Relaxed structures from a DFT study of an O vacancy in amorphous In-Ga-Zn oxide (In:Ga:Zn = 1:2:1)

They can include metastable forms and reference structures, such as a clean host or a free molecule. Learned potentials proposed many of the starting structures, and made any amorphous part.

A periodic cell (Ga36In18O98Zn18, charge +2), relaxed in HSE06:
170
Lattice="12.9681 0 0 0 12.9681 0 0 0 12.9681" pbc="T T T"
Ga 5.807 10.768 0.053
Ga 1.207 6.364 0.247
Ga 11.419 8.418 0.185
O 2.558 7.741 0.264
In 8.66 12.701 0.266
Zn 3.426 4.006 0.395
O 5.175 4.993 0.356
O 12.787 4.979 0.413
O 6.765 9.216 0.465
O 11.607 10.269 0.472
Ga 1.738 1.795 0.648
O 2.212 12.925 0.575
O 9.665 8.226 0.788
In 11.257 1.442 0.996
O 3.677 2.15 0.986
O 12.94 7.734 0.959
O 7.665 3.63 1.138
Ga 9.117 6.449 1.14
O 7.134 11.779 1.1
O 4.701 11.929 1.055
O 2.364 5.347 1.312
O 7.354 6.583 1.549
O 1.695 10.393 1.478
O 9.261 1.198 1.638
Ga 6.483 4.989 1.66
Zn 3.536 6.81 1.67
Ga 0.029 4.122 2.027
Ga 0.813 8.948 2.109
O 1.131 2.624 2.174
O 11.405 3.143 2.198
Zn 6.482 8.235 2.191
Ga 11.359 11.087 2.201
O 10.265 5.772 2.317
In 3.004 11.724 2.328
Ga 6.061 12.596 2.342
O 12.151 12.79 2.251
O 6.393 1.446 2.45
Ga 8 2.276 2.39
O 9.607 11.225 2.497
Zn 4.524 1.995 2.714
O 4.657 7.803 2.778
O 12.34 9.749 3.057
O 1.85 7.921 3.241
O 4.24 0.128 3.327
O 6.198 4.763 3.44
O 0.561 4.739 3.725
O 8.774 3.121 3.831
O 3.693 3.304 3.822
O 7.44 8.792 3.779
Ga 10.627 2.979 3.858
Ga 3.491 8.625 3.929
O 6.63 11.731 3.868
Ga 12.505 0.333 4.014
Ga 10.601 6.079 4.024
O 3.562 10.488 3.996
In 8.423 10.671 4.073
In 1.737 3.012 4.188
Zn 0.793 6.635 4.238
O 11.895 7.276 4.424
O 1.229 0.977 4.561
O 11.225 1.47 4.616
Ga 11.658 9.104 4.644
Ga 4.874 4.35 4.672
O 11.042 4.468 4.894
In 5.03 12.187 5.043
In 7.765 4.421 5.101
O 9.944 9.466 5.11
O 12.074 11.921 5.142
O 9.166 6.468 5.155
Ga 7.725 7.729 5.197
O 6.074 3.276 5.597
O 3.307 8.307 5.74
O 6.83 6.209 5.857
Zn 10.435 12.653 5.922
O 4.126 5.346 6.034
Ga 1.9 0.226 6.097
O 12.778 9.241 6.114
Zn 3.038 10.172 6.104
O 8.676 11.55 6.149
In 12.647 4.55 6.235
O 0.851 6.377 6.225
O 1.599 11.386 6.207
O 1.515 3.518 6.29
O 3.677 0.19 6.391
Zn 2.768 6.689 6.639
O 6.071 0.452 6.668
O 7.781 8.782 6.71
O 4.928 10.714 6.69
Ga 12.825 11 6.72
O 9.504 1.121 6.845
O 8.881 4.148 6.94
Ga 9.413 9.886 6.913
Ga 5.547 5.883 7.139
In 9.481 6.277 7.255
In 12.48 7.606 7.33
In 5.554 2.47 7.388
Ga 10.037 2.723 7.39
O 11.875 2.918 7.412
Zn 6.011 9.227 7.415
O 11.079 11.157 7.363
In 7.922 0.072 7.617
O 1.087 0.686 7.727
O 11.502 5.688 7.661
Ga 4.887 12.294 7.745
O 10.376 8.162 7.759
Ga 2.426 3.875 7.858
O 5.249 7.449 8.006
O 6.024 4.495 8.201
O 3.715 2.632 8.33
O 2.635 5.643 8.395
Ga 0.072 2.028 8.533
O 0.687 11.054 8.675
O 7.034 1.956 8.826
O 9.047 10.174 8.802
O 6.444 12.168 8.923
Ga 1.853 12.44 8.99
In 7.784 3.982 9.096
Zn 10.483 11.664 9.058
O 3.628 11.927 9.054
O 9.728 3.054 9.249
O 0.03 8.176 9.247
O 1.262 3.271 9.277
Zn 10.81 4.726 9.323
O 9.014 5.812 9.28
O 5.896 9.522 9.504
O 9.103 12.868 9.577
Ga 5.396 7.78 9.821
In 10.206 8.645 9.829
O 12.02 1.27 9.905
Ga 0.262 9.886 10.009
Ga 2.926 5.957 10.187
In 7.62 10.629 10.153
O 11.381 10.36 10.33
Zn 4.656 10.932 10.341
O 1.817 0.645 10.42
In 3.172 2.381 10.381
In 6.543 0.737 10.507
O 3.65 7.641 10.466
Zn 12.726 6.762 10.56
In 9.996 1.462 10.669
O 12.003 4.917 10.733
O 3.999 4.557 10.788
O 6.313 6.569 10.831
Zn 8.284 6.51 11.041
O 8.448 8.508 11.017
O 4.681 1.22 11.216
O 7.166 3.986 11.163
Ga 0.175 0.69 11.27
Zn 0.665 4.03 11.291
O 1.424 6.002 11.304
O 1.514 9.773 11.339
O 11.328 7.795 11.436
O 6.338 11.666 11.434
Ga 5.634 5.002 11.512
O 12.892 11.912 11.64
Ga 2.992 8.783 11.836
O 8.009 1.373 11.864
O 4.287 10.056 12.015
Ga 11.125 11.297 11.969
O 2.104 3.035 12.103
O 9.125 10.857 12.075
O 10.568 0.091 12.348
O 10.143 2.931 12.259
Ga 8.317 3.251 12.433
Zn 11.021 4.719 12.46
O 9.233 5.564 12.483
O 12.955 1.71 12.772
Ga 8.471 9.241 12.768
Zn 1.313 11.253 12.764
Zn 4.084 0.506 12.892

A periodic cell (Ga36In18O98Zn18, charge +2), relaxed in r2SCAN:
170
Lattice="12.9681 0 0 0 12.9681 0 0 0 12.9681" pbc="T T T"
In 8.598 12.869 0.026
Ga 5.872 10.717 0.084
O 5.141 4.953 0.35
Ga 1.204 6.392 0.25
O 2.63 7.676 0.318
Ga 11.41 8.468 0.278
Zn 3.411 3.992 0.439
O 12.795 5.013 0.369
Ga 1.745 1.773 0.633
O 11.653 10.321 0.584
O 2.237 12.898 0.606
O 6.893 9.299 0.728
In 11.24 1.542 0.874
O 9.657 8.298 0.874
Ga 8.664 9.918 0.872
O 3.677 2.126 1.009
O 12.956 7.742 1.022
O 7.689 3.631 1.116
Ga 9.057 6.546 1.121
O 7.309 11.782 1.122
O 4.794 11.927 1.058
O 2.279 5.29 1.365
O 1.755 10.358 1.548
O 9.281 1.137 1.601
O 7.299 6.55 1.598
Ga 6.455 4.94 1.651
Zn 3.462 6.715 1.799
O 11.335 3.306 2.017
Ga 0.068 4.155 1.985
O 1.052 2.571 2.146
O 12.101 12.875 2.066
Zn 6.383 8.161 2.235
Ga 0.8 8.952 2.18
Ga 8.039 2.254 2.334
O 10.213 5.884 2.329
Ga 6.142 12.589 2.332
O 6.413 1.445 2.394
O 9.505 10.732 2.389
Ga 11.331 11.177 2.432
In 3.042 11.738 2.363
Zn 4.545 1.993 2.736
O 4.621 7.681 2.886
O 12.353 9.744 3.14
O 4.31 0.115 3.338
O 1.83 7.887 3.301
O 6.116 4.619 3.405
Ga 10.689 3.163 3.737
O 0.516 4.71 3.732
O 8.827 3.058 3.796
O 3.582 3.221 3.836
O 7.332 8.748 3.838
Ga 12.433 0.423 3.852
O 6.693 11.727 3.869
Ga 10.519 6.222 4.04
Ga 3.47 8.588 3.988
O 3.606 10.457 4.032
In 1.599 2.863 4.189
In 8.383 10.572 4.188
Zn 0.738 6.594 4.25
O 11.409 11.926 4.388
O 1.263 0.733 4.459
O 11.828 1.991 4.522
O 11.863 7.33 4.583
Ga 4.781 4.269 4.676
Ga 11.655 9.185 4.748
O 10.952 4.599 4.877
In 7.709 4.322 5.047
In 5.057 12.139 5.048
O 9.03 6.434 5.158
Ga 7.534 7.595 5.198
O 9.898 9.401 5.188
O 6.011 3.171 5.545
O 6.625 6.083 5.756
O 3.286 8.284 5.805
Zn 10.379 12.492 5.902
Ga 1.894 0.153 6.083
O 4.004 5.211 6.08
Zn 3.034 10.171 6.109
O 1.514 11.312 6.108
In 12.601 4.448 6.158
O 0.834 6.308 6.224
O 8.648 11.393 6.249
O 1.461 3.387 6.293
O 12.661 9.305 6.31
O 3.664 0.09 6.411
O 6.09 0.363 6.643
O 9.432 1.073 6.621
Zn 2.728 6.656 6.66
O 4.908 10.649 6.703
O 7.622 8.602 6.756
O 8.826 4.063 6.881
Ga 9.183 9.631 6.964
Ga 5.448 5.794 7.15
Ga 0.052 10.916 7.123
In 9.446 6.168 7.243
Ga 10.006 2.627 7.295
In 12.422 7.501 7.305
In 5.527 2.387 7.357
O 11.845 2.835 7.376
O 11.509 11.85 7.374
Zn 5.881 9.146 7.454
In 7.946 -0.001 7.649
O 11.48 5.598 7.643
O 10.302 8.086 7.699
O 1.151 0.596 7.754
Ga 2.409 3.838 7.827
Ga 4.921 12.233 7.762
O 5.163 7.361 8.031
O 5.982 4.417 8.187
O 3.692 2.576 8.311
O 2.577 5.614 8.394
Ga 0.083 1.971 8.476
O 9.183 10.244 8.744
O 7.04 1.897 8.771
O 0.918 10.915 8.816
O 6.434 12.092 8.943
Zn 10.553 11.709 8.993
In 7.765 3.925 9.066
O 3.699 11.884 9.111
Ga 1.962 12.446 9.074
O 9.728 2.998 9.155
O 1.25 3.224 9.259
Zn 10.823 4.645 9.303
O 9.006 5.706 9.273
O 12.775 8.199 9.278
O 5.933 9.456 9.506
O 9.127 12.881 9.531
Ga 5.382 7.731 9.842
In 10.371 8.598 9.814
O 12.054 1.215 9.86
Ga 2.905 5.941 10.179
Ga 0.263 9.855 10.176
In 7.769 10.334 10.312
O 11.4 10.41 10.35
In 3.205 2.4 10.388
Zn 4.796 10.897 10.355
O 1.873 0.632 10.489
In 6.556 0.669 10.454
O 3.624 7.632 10.472
In 10.031 1.488 10.594
Zn 12.714 6.732 10.61
O 4.008 4.546 10.735
O 11.995 4.889 10.724
O 8.553 8.439 10.74
O 6.308 6.579 10.892
Zn 8.298 6.569 11.008
O 7.147 3.996 11.128
Ga 0.182 0.658 11.248
O 4.709 1.187 11.222
Zn 0.64 3.984 11.321
O 1.421 5.996 11.309
Ga 5.62 4.993 11.509
O 1.507 9.685 11.487
O 6.489 11.587 11.471
O 11.396 7.788 11.551
O 8.011 1.48 11.746
O 12.938 11.879 11.666
Ga 3.046 8.747 11.9
O 4.394 9.984 12.031
Ga 11.14 11.305 12.046
O 2.143 3.061 12.119
O 10.604 0.149 12.237
O 10.175 2.973 12.213
O 9.194 10.859 12.259
Ga 8.379 3.437 12.393
Zn 11.026 4.788 12.483
O 9.184 5.547 12.492
O 0.019 1.763 12.69
Zn 4.109 0.494 12.899
Zn 1.264 11.225 12.882

A periodic cell (Ga36In18O98Zn18, charge +2), relaxed in HSE06:
170
Lattice="12.9681 0 0 0 12.9681 0 0 0 12.9681" pbc="T T T"
In 8.604 12.869 0.018
Ga 5.888 10.716 0.072
O 5.155 4.95 0.347
Ga 1.206 6.392 0.251
O 2.629 7.68 0.281
Ga 11.414 8.477 0.279
Zn 3.413 3.991 0.426
O 12.797 5.016 0.381
Ga 1.75 1.765 0.642
O 11.639 10.325 0.594
O 2.253 12.894 0.611
O 6.907 9.316 0.746
In 11.236 1.53 0.879
O 9.668 8.295 0.88
Ga 8.68 9.917 0.881
O 3.681 2.126 1.005
O 12.962 7.753 1.015
O 7.672 3.613 1.105
Ga 9.061 6.546 1.127
O 7.312 11.802 1.108
O 4.811 11.915 1.052
O 2.299 5.303 1.344
O 1.748 10.36 1.55
O 9.272 1.15 1.58
O 7.302 6.546 1.595
Ga 6.464 4.937 1.652
Zn 3.48 6.74 1.753
O 11.353 3.282 2.028
Ga 0.075 4.142 1.983
O 12.073 12.883 2.086
O 1.078 2.577 2.152
Zn 6.396 8.159 2.247
Ga 0.79 8.96 2.187
Ga 8.034 2.253 2.334
In 3.072 11.702 2.34
Ga 6.155 12.579 2.333
O 6.421 1.43 2.426
O 10.189 5.877 2.352
O 9.496 10.728 2.408
Ga 11.319 11.183 2.454
Zn 4.537 1.969 2.736
O 4.616 7.696 2.873
O 12.347 9.75 3.147
O 4.309 0.087 3.328
O 1.82 7.89 3.294
O 6.121 4.616 3.404
Ga 10.68 3.17 3.739
O 0.535 4.702 3.72
O 8.817 3.085 3.782
O 7.355 8.735 3.848
Ga 12.404 0.432 3.868
O 3.598 3.198 3.858
O 6.688 11.713 3.873
Ga 10.528 6.222 4.049
Ga 3.458 8.578 3.98
O 3.595 10.444 4.017
In 1.619 2.886 4.192
In 8.376 10.562 4.203
Zn 0.729 6.592 4.251
O 11.402 11.92 4.394
O 1.216 0.788 4.496
O 11.716 1.946 4.554
O 11.864 7.344 4.56
Ga 4.792 4.269 4.67
Ga 11.649 9.188 4.752
O 10.985 4.603 4.871
In 5.063 12.154 5.046
In 7.707 4.302 5.063
O 9.072 6.458 5.194
Ga 7.569 7.593 5.21
O 9.899 9.418 5.207
O 6.008 3.18 5.563
O 6.672 6.074 5.761
O 3.261 8.289 5.793
Zn 10.368 12.497 5.909
O 4.033 5.247 6.049
Ga 1.876 0.155 6.081
Zn 3.028 10.184 6.08
O 1.494 11.32 6.103
In 12.597 4.456 6.183
O 0.815 6.319 6.234
O 1.46 3.42 6.295
O 12.641 9.305 6.321
O 8.634 11.394 6.259
O 3.648 0.075 6.392
O 6.068 0.381 6.646
O 9.409 1.073 6.635
Zn 2.724 6.648 6.652
O 7.619 8.619 6.749
O 4.904 10.663 6.687
O 8.846 4.061 6.871
Ga 9.177 9.635 6.976
Ga 5.47 5.796 7.131
Ga 0.041 10.919 7.12
Ga 10.005 2.619 7.296
In 9.463 6.158 7.255
In 12.417 7.51 7.317
In 5.527 2.403 7.371
O 11.843 2.84 7.392
Zn 5.876 9.155 7.443
O 11.503 11.852 7.378
In 7.924 0.004 7.644
O 11.486 5.607 7.653
O 10.299 8.082 7.725
Ga 4.899 12.24 7.75
O 1.151 0.601 7.758
Ga 2.396 3.829 7.845
O 5.177 7.357 8.015
O 6.002 4.424 8.174
O 3.695 2.585 8.323
O 2.588 5.601 8.395
Ga 0.075 1.962 8.486
O 7.025 1.906 8.777
O 9.174 10.241 8.758
O 0.905 10.921 8.81
O 6.405 12.114 8.933
Zn 10.539 11.711 8.992
In 7.766 3.919 9.067
O 3.686 11.878 9.099
Ga 1.953 12.442 9.072
O 9.721 2.99 9.153
O 1.243 3.215 9.264
Zn 10.818 4.635 9.309
O 8.999 5.689 9.262
O 12.785 8.201 9.277
O 5.945 9.444 9.498
O 9.121 12.9 9.512
Ga 5.385 7.722 9.823
In 10.379 8.612 9.821
O 12.052 1.226 9.878
Ga 2.912 5.937 10.178
Ga 0.262 9.856 10.169
In 7.77 10.298 10.322
Zn 4.813 10.896 10.333
In 6.555 0.663 10.444
In 3.206 2.382 10.393
O 11.404 10.417 10.351
O 1.861 0.631 10.481
O 3.632 7.627 10.457
In 10.026 1.483 10.588
Zn 12.713 6.736 10.617
O 4.01 4.544 10.745
O 11.99 4.894 10.728
O 8.572 8.429 10.74
O 6.305 6.574 10.878
Zn 8.299 6.557 11.006
O 7.156 4.002 11.126
O 4.711 1.171 11.211
Ga 0.18 0.657 11.259
Zn 0.656 3.998 11.3
O 1.424 5.993 11.303
Ga 5.625 4.993 11.509
O 11.411 7.819 11.546
O 1.526 9.703 11.461
O 6.513 11.565 11.453
O 8.002 1.463 11.737
O 12.933 11.881 11.675
Ga 3.055 8.755 11.875
O 4.409 9.983 12.016
O 2.14 3.041 12.11
Ga 11.142 11.307 12.053
O 10.598 0.15 12.232
O 10.16 2.964 12.203
O 9.202 10.86 12.273
Ga 8.367 3.409 12.389
Zn 11.023 4.773 12.483
O 9.192 5.556 12.503
O 0.022 1.736 12.716
Zn 4.116 0.496 12.903
Zn 1.276 11.228 12.874

A periodic cell (Ga36In18O98Zn18, charge +2), relaxed in r2SCAN:
170
Lattice="12.9681 0 0 0 12.9681 0 0 0 12.9681" pbc="T T T"
In 8.574 12.9 0.035
Ga 5.857 10.7 0.108
Ga 11.344 8.405 0.211
Ga 1.136 6.373 0.298
Zn 3.429 4.01 0.382
O 12.714 4.953 0.368
O 2.57 7.655 0.393
O 11.635 10.263 0.464
O 2.261 12.88 0.594
Ga 1.785 1.763 0.683
O 6.866 9.285 0.75
O 4.853 5.176 0.895
O 9.61 8.302 0.855
Ga 8.622 9.938 0.86
In 11.248 1.501 0.986
O 3.717 2.121 0.987
O 12.894 7.729 0.977
O 7.541 3.657 1.115
O 7.331 11.766 1.149
O 4.816 11.93 1.072
Ga 9.034 6.545 1.164
O 2.085 5.22 1.417
O 1.702 10.36 1.507
O 9.257 1.165 1.616
Zn 3.641 6.54 1.635
O 7.325 6.553 1.745
Ga 6.389 4.991 1.806
Ga 0.21 4.173 2.002
Ga 0.799 8.913 2.122
O 1.182 2.58 2.216
O 11.506 3.174 2.208
Ga 11.347 11.012 2.187
O 12.027 12.735 2.234
Ga 8.016 2.298 2.32
O 10.299 5.883 2.271
Zn 6.35 8.165 2.281
In 3.049 11.697 2.316
O 9.519 10.726 2.386
Ga 6.153 12.572 2.365
O 6.425 1.426 2.466
Zn 4.545 1.973 2.717
O 4.576 7.682 2.865
O 12.295 9.681 3.061
O 4.275 0.097 3.33
O 1.754 7.955 3.353
O 6.254 4.711 3.639
Ga 10.679 2.979 3.835
O 8.814 3.101 3.772
O 0.557 4.725 3.815
O 3.753 3.21 3.937
O 7.32 8.738 3.876
O 6.637 11.668 3.893
Ga 12.495 0.255 3.991
Ga 10.592 6.117 4.011
Ga 3.435 8.572 3.95
O 3.564 10.458 4.02
In 1.756 2.989 4.221
In 8.374 10.582 4.203
Zn 0.76 6.63 4.304
O 1.183 0.956 4.575
O 11.245 1.437 4.606
O 11.856 7.306 4.628
Ga 11.654 9.199 4.72
Ga 4.882 4.289 4.821
O 11.008 4.479 4.891
O 11.99 11.738 4.974
In 4.946 12.063 5.044
In 7.798 4.33 5.12
O 9.087 6.397 5.097
Ga 7.625 7.606 5.232
O 9.888 9.381 5.155
O 3.259 8.295 5.783
O 6.063 3.318 5.899
Zn 10.525 12.767 5.927
Ga 1.984 0.379 6.129
O 4.117 5.325 6.145
Zn 2.885 10.114 6.115
In 12.66 4.543 6.209
O 6.922 6.111 6.167
O 1.666 11.523 6.185
O 8.816 11.49 6.197
O 3.777 0.525 6.266
O 1.55 3.496 6.325
O 0.868 6.385 6.287
O 12.677 9.393 6.27
O 9.361 1.21 6.636
O 6.155 0.055 6.651
Zn 2.774 6.707 6.745
O 7.622 8.745 6.717
O 4.803 10.596 6.693
Ga 12.893 11.183 6.739
O 8.892 4.077 6.929
Ga 9.219 9.722 6.941
In 5.256 1.944 7.167
In 9.391 6.229 7.245
Ga 10.121 2.663 7.317
O 11.946 2.837 7.333
Ga 5.497 5.824 7.297
In 12.404 7.592 7.287
Zn 5.842 9.085 7.397
O 11.593 12.177 7.524
O 11.454 5.659 7.637
In 8.062 0.005 7.669
O 10.279 8.144 7.678
O 1.264 0.731 7.811
Ga 2.431 3.888 7.904
Ga 5.164 11.958 7.887
O 5.039 7.429 8.053
O 3.768 2.707 8.396
Ga 0.11 2.013 8.543
O 2.609 5.657 8.462
O 6.881 1.851 8.647
O 5.958 4.732 8.687
O 9.195 10.328 8.725
O 0.927 10.946 8.709
In 7.809 3.783 8.881
Zn 10.593 11.756 9.029
O 6.659 12.024 9.004
Ga 1.967 12.421 9.038
O 3.784 11.97 9.104
O 9.786 3.003 9.163
O 1.281 3.266 9.319
Zn 10.759 4.749 9.328
O 8.967 5.713 9.259
O 12.765 8.204 9.277
O 5.812 9.556 9.486
O 9.188 0 9.574
In 10.323 8.639 9.794
Ga 5.292 7.843 9.867
O 12.091 1.354 9.968
Ga 0.292 9.896 10.059
Ga 2.845 5.966 10.263
In 7.703 10.394 10.259
O 11.409 10.402 10.331
In 6.563 0.713 10.448
In 3.157 2.366 10.414
O 1.889 0.579 10.506
O 3.555 7.661 10.519
Zn 4.666 10.93 10.487
Ga 5.687 4.934 10.562
Zn 12.671 6.735 10.586
In 10.051 1.558 10.682
O 11.96 4.887 10.733
O 8.473 8.485 10.663
O 3.934 4.559 10.877
O 6.243 6.652 10.861
O 7.184 3.946 10.98
Zn 8.239 6.606 10.971
O 4.704 1.18 11.208
Ga 0.214 0.681 11.3
Zn 0.587 4.004 11.416
O 1.357 6.012 11.357
O 1.483 9.702 11.446
O 11.268 7.705 11.504
O 6.398 11.591 11.496
O 12.905 11.903 11.661
O 7.986 1.491 11.753
Ga 2.967 8.729 11.969
Ga 11.107 11.327 11.98
O 2.103 3.038 12.149
O 4.324 9.967 12.114
O 9.165 10.883 12.243
O 10.6 0.164 12.305
O 10.101 3.018 12.295
Ga 8.313 3.585 12.402
Zn 10.967 4.812 12.491
O 9.082 5.557 12.499
O 0.031 1.688 12.817
Zn 1.277 11.23 12.817
Zn 4.142 0.489 12.898

A periodic cell (Ga36In18O98Zn18, charge +2), relaxed in HSE06:
170
Lattice="12.9681 0 0 0 12.9681 0 0 0 12.9681" pbc="T T T"
In 8.585 12.914 0.01
Ga 5.865 10.7 0.084
Ga 11.351 8.422 0.223
Ga 1.148 6.39 0.303
Zn 3.427 4 0.41
O 12.722 4.96 0.377
O 2.585 7.662 0.361
O 11.637 10.276 0.49
O 2.283 12.878 0.607
Ga 1.793 1.753 0.693
O 6.874 9.311 0.769
O 4.86 5.17 0.888
O 9.618 8.312 0.864
Ga 8.632 9.957 0.867
In 11.258 1.48 1.005
O 3.723 2.117 1.01
O 12.906 7.749 0.978
O 7.536 3.655 1.105
O 7.354 11.783 1.117
O 4.845 11.935 1.074
Ga 9.028 6.562 1.165
O 2.094 5.232 1.406
O 1.707 10.374 1.523
O 9.259 1.18 1.591
Zn 3.664 6.558 1.595
O 7.318 6.556 1.737
Ga 6.392 4.992 1.8
Ga 0.226 4.165 1.998
Ga 0.794 8.934 2.136
O 1.201 2.58 2.225
O 11.518 3.164 2.202
Ga 11.346 11.024 2.212
Ga 8.022 2.305 2.313
O 10.259 5.878 2.287
Zn 6.358 8.173 2.293
In 3.084 11.682 2.31
Ga 6.197 12.568 2.345
O 12.018 12.748 2.272
O 9.522 10.725 2.406
O 6.441 1.417 2.482
Zn 4.549 1.948 2.741
O 4.576 7.688 2.854
O 12.297 9.698 3.082
O 1.749 7.957 3.346
O 4.275 0.076 3.359
O 6.25 4.679 3.623
Ga 10.691 2.992 3.83
O 8.823 3.113 3.766
O 0.577 4.717 3.799
Ga 3.431 8.562 3.941
O 7.34 8.725 3.89
O 6.666 11.644 3.859
Ga 12.505 0.274 4.027
O 3.754 3.16 3.997
Ga 10.582 6.113 4.016
O 3.584 10.443 4.004
In 1.751 2.99 4.234
In 8.388 10.557 4.212
Zn 0.752 6.624 4.295
O 1.21 0.959 4.619
O 11.271 1.472 4.622
O 11.853 7.301 4.586
Ga 11.649 9.17 4.722
Ga 4.881 4.293 4.813
O 11.033 4.487 4.885
O 11.987 11.761 4.991
In 5.003 12.033 5.018
In 7.793 4.322 5.119
O 9.105 6.402 5.138
Ga 7.632 7.597 5.247
O 9.894 9.378 5.173
O 3.246 8.289 5.767
O 6.063 3.331 5.891
Zn 10.513 12.746 5.95
O 4.116 5.327 6.132
O 6.891 6.097 6.106
Zn 2.912 10.118 6.099
Ga 1.993 0.328 6.161
In 12.653 4.547 6.228
O 1.641 11.487 6.18
O 8.793 11.464 6.203
O 1.536 3.52 6.329
O 0.842 6.394 6.286
O 12.652 9.375 6.274
O 3.792 0.369 6.437
O 6.177 0.122 6.581
O 9.356 1.181 6.661
Zn 2.76 6.697 6.727
O 7.624 8.728 6.728
O 4.816 10.628 6.675
Ga 12.875 11.162 6.742
O 8.898 4.073 6.919
Ga 9.212 9.706 6.952
In 5.3 1.987 7.183
Ga 10.11 2.644 7.316
Ga 5.499 5.836 7.274
In 9.432 6.219 7.255
In 12.414 7.598 7.318
O 11.932 2.852 7.36
Zn 5.851 9.133 7.411
O 11.568 12.13 7.532
O 11.47 5.667 7.65
O 10.286 8.143 7.713
In 8.018 12.948 7.653
O 1.234 0.714 7.816
Ga 5.014 12.097 7.798
Ga 2.426 3.882 7.908
O 5.055 7.439 8.03
O 3.765 2.694 8.379
O 2.6 5.651 8.457
O 6.882 1.881 8.649
Ga 0.101 2.007 8.554
O 5.973 4.742 8.66
O 9.168 10.322 8.733
O 0.892 10.945 8.717
In 7.819 3.796 8.878
Zn 10.565 11.753 9.041
O 6.524 12.081 8.954
O 3.72 11.934 9.101
Ga 1.927 12.413 9.061
O 9.775 2.996 9.156
O 8.976 5.705 9.246
O 1.287 3.249 9.316
Zn 10.771 4.721 9.331
O 12.779 8.201 9.289
O 5.836 9.535 9.479
O 9.147 12.961 9.555
Ga 5.289 7.831 9.841
In 10.323 8.654 9.815
O 12.069 1.358 9.977
Ga 0.285 9.892 10.066
In 7.69 10.379 10.24
Ga 2.843 5.966 10.254
O 11.405 10.408 10.344
In 6.549 0.71 10.421
In 3.144 2.354 10.406
Zn 4.7 10.931 10.431
O 1.854 0.594 10.505
Ga 5.684 4.926 10.533
O 3.559 7.66 10.503
Zn 12.669 6.737 10.605
In 10.016 1.55 10.669
O 11.963 4.892 10.741
O 8.483 8.494 10.675
O 3.933 4.555 10.838
O 6.236 6.642 10.833
O 7.185 3.957 10.969
Zn 8.229 6.611 10.953
O 4.694 1.172 11.19
Ga 0.186 0.688 11.312
Zn 0.601 4.024 11.45
O 1.364 6.015 11.361
O 1.492 9.714 11.439
O 11.282 7.738 11.512
O 6.432 11.568 11.469
O 7.971 1.463 11.719
O 12.902 11.91 11.681
Ga 2.982 8.744 11.945
Ga 11.113 11.331 11.999
O 4.336 9.983 12.085
O 2.114 3.023 12.153
O 10.607 0.179 12.295
O 10.071 3.028 12.26
O 9.193 10.896 12.266
Ga 8.313 3.635 12.396
Zn 10.969 4.794 12.493
O 9.08 5.572 12.503
O 0.034 1.678 12.841
Zn 1.292 11.237 12.819
Zn 4.153 0.505 12.901
